Relaxed crystal structures

Al2CS (P-3m1), relaxed in HSE06:
{"group": "P-3m1", "cell": {"a": 3.493, "c": 12.592}, "sites": [["Al", "2d", "1/3", "2/3", 0.9294], ["Al", "2d", "1/3", "2/3", 0.2492], ["C", "2d", "1/3", "2/3", 0.0968], ["S", "2d", "1/3", "2/3", 0.6651]]}

Al8C5S2 (P-3m1), relaxed in HSE06:
{"group": "P-3m1", "cell": {"a": 3.414, "c": 21.03}, "sites": [["C", "1a", 0, 0, 0], ["Al", "2d", "1/3", "2/3", 0.0469], ["C", "2d", "1/3", "2/3", 0.1377], ["Al", "2c", 0, 0, 0.1532], ["Al", "2d", "1/3", "2/3", 0.239], ["C", "2c", 0, 0, 0.2549], ["Al", "2c", 0, 0, 0.3462], ["S", "2d", "1/3", "2/3", 0.3992]]}

HgAl2S4 (Fd-3m), relaxed in HSE06:
{"group": "Fd-3m", "origin": 2, "cell": {"a": 10.299}, "sites": [["Hg", "8a", 0.125, 0.125, 0.125], ["Al", "16d", 0.5, 0.5, 0.5], ["S", "32e", 0.265, 0.265, 0.265]]}

Al2S3 (R-3c), relaxed in HSE06:
{"group": "R-3c", "cell": {"a": 6.027, "c": 16.324}, "sites": [["Al", "12c", 0, 0, 0.3487], ["S", "18e", 0.306, 0, 0.25]]}

InAl3S6 (R3), relaxed in HSE06:
{"group": "R3", "cell": {"a": 6.164, "c": 16.65}, "sites": [["In", "3a", 0, 0, 0.349], ["Al", "3a", 0, 0, 0.1453], ["Al", "3a", 0, 0, 0.6371], ["Al", "3a", 0, 0, 0.8379], ["S", "9b", 0.3113, -0.0046, 0.2357], ["S", "9b", 0.6926, -0.0287, 0.7403]]}

InAl3S6 (I41/amd), relaxed in HSE06:
{"group": "I4_1/amd", "origin": 2, "cell": {"a": 7.211, "c": 30.489}, "sites": [["In", "8e", 0, 0.25, 0.2045], ["Al", "8c", 0, 0, 0], ["Al", "16h", 0, 0.9755, 0.3325], ["S", "16h", 0, 0.9782, 0.253], ["S", "16h", 0, 0.0165, 0.0781], ["S", "16h", 0, 0.0331, 0.4116]]}

Al4SeS5 (C2), relaxed in HSE06:
{"group": "C2", "cell": {"a": 10.554, "b": 6.081, "c": 6.575, "beta": 123.29}, "sites": [["Al", "4c", 0.0976, 0, 0.3008], ["Al", "4c", 0.1043, 0.49, 0.7927], ["Se", "2a", 0, 0.6854, 0], ["S", "2b", 0, 0.8029, 0.5], ["S", "4c", 0.1521, 0.1494, 0.0011], ["S", "4c", 0.1524, 0.3452, 0.4987]]}

Al3BS2 (P63/mmc), relaxed in HSE06:
{"group": "P6_3/mmc", "cell": {"a": 3.651, "c": 20.394}, "sites": [["Al", "2c", "1/3", "2/3", 0.25], ["B", "2d", "1/3", "2/3", 0.75], ["Al", "4f", "1/3", "2/3", 0.65], ["S", "4f", "1/3", "2/3", 0.0994]]}

Al3BC (P63/mmc), relaxed in HSE06:
{"group": "P6_3/mmc", "cell": {"a": 3.456, "c": 12.053}, "sites": [["Al", "2b", 0, 0, 0.25], ["B", "2c", "1/3", "2/3", 0.25], ["Al", "4f", "1/3", "2/3", 0.0819], ["C", "2a", 0, 0, 0]]}

LuAl3S6 (R3), relaxed in r2SCAN:
{"group": "R3", "cell": {"a": 6.227, "c": 16.813}, "sites": [["Lu", "3a", 0, 0, 0.347], ["Al", "3a", 0, 0, 0.1476], ["Al", "3a", 0, 0, 0.6425], ["Al", "3a", 0, 0, 0.8397], ["S", "9b", 0.3156, -0.0062, 0.2398], ["S", "9b", 0.6906, -0.032, 0.7462]]}

CdAl2S4 (Fd-3m), relaxed in HSE06:
{"group": "Fd-3m", "origin": 2, "cell": {"a": 10.29}, "sites": [["Cd", "8a", 0.125, 0.125, 0.125], ["Al", "16d", 0.5, 0.5, 0.5], ["S", "32e", 0.2646, 0.2646, 0.2646]]}

Al2AsS4 (P4/nnc), relaxed in r2SCAN:
{"group": "P4/nnc", "origin": 1, "cell": {"a": 7.236, "c": 11.973}, "sites": [["As", "4e", 0, 0, 0.1123], ["Al", "4c", 0.5, 0, 0], ["Al", "4d", 0.5, 0, 0.25], ["S", "16k", 0.3256, 0.1577, 0.1239]]}

Al2SnS4 (I4), relaxed in r2SCAN:
{"group": "I4", "cell": {"a": 7.447, "c": 5.953}, "sites": [["Sn", "2a", 0, 0, 0.15], ["Al", "4b", 0, 0.5, 0.2312], ["S", "8c", 0.3256, 0.1488, -0.0184]]}

Al2SnS4 (C2/c), relaxed in HSE06:
{"group": "C2/c", "cell": {"a": 10.402, "b": 5.95, "c": 10.434, "beta": 89.35}, "sites": [["Sn", "4e", 0, 0.0477, 0.25], ["Al", "8f", 0.2606, 0.0008, 0.0018], ["S", "8f", 0.2395, 0.252, 0.1634], ["S", "8f", 0.0872, 0.7669, 0.9925]]}

PbAl2S4 (Cccm), relaxed in HSE06:
{"group": "Cccm", "cell": {"a": 5.938, "b": 10.486, "c": 10.499}, "sites": [["Pb", "4a", 0, 0, 0.25], ["Al", "8l", 0.0011, 0.2612, 0], ["S", "8k", 0.25, 0.25, 0.1627], ["S", "8l", 0.7677, 0.0882, 0]]}
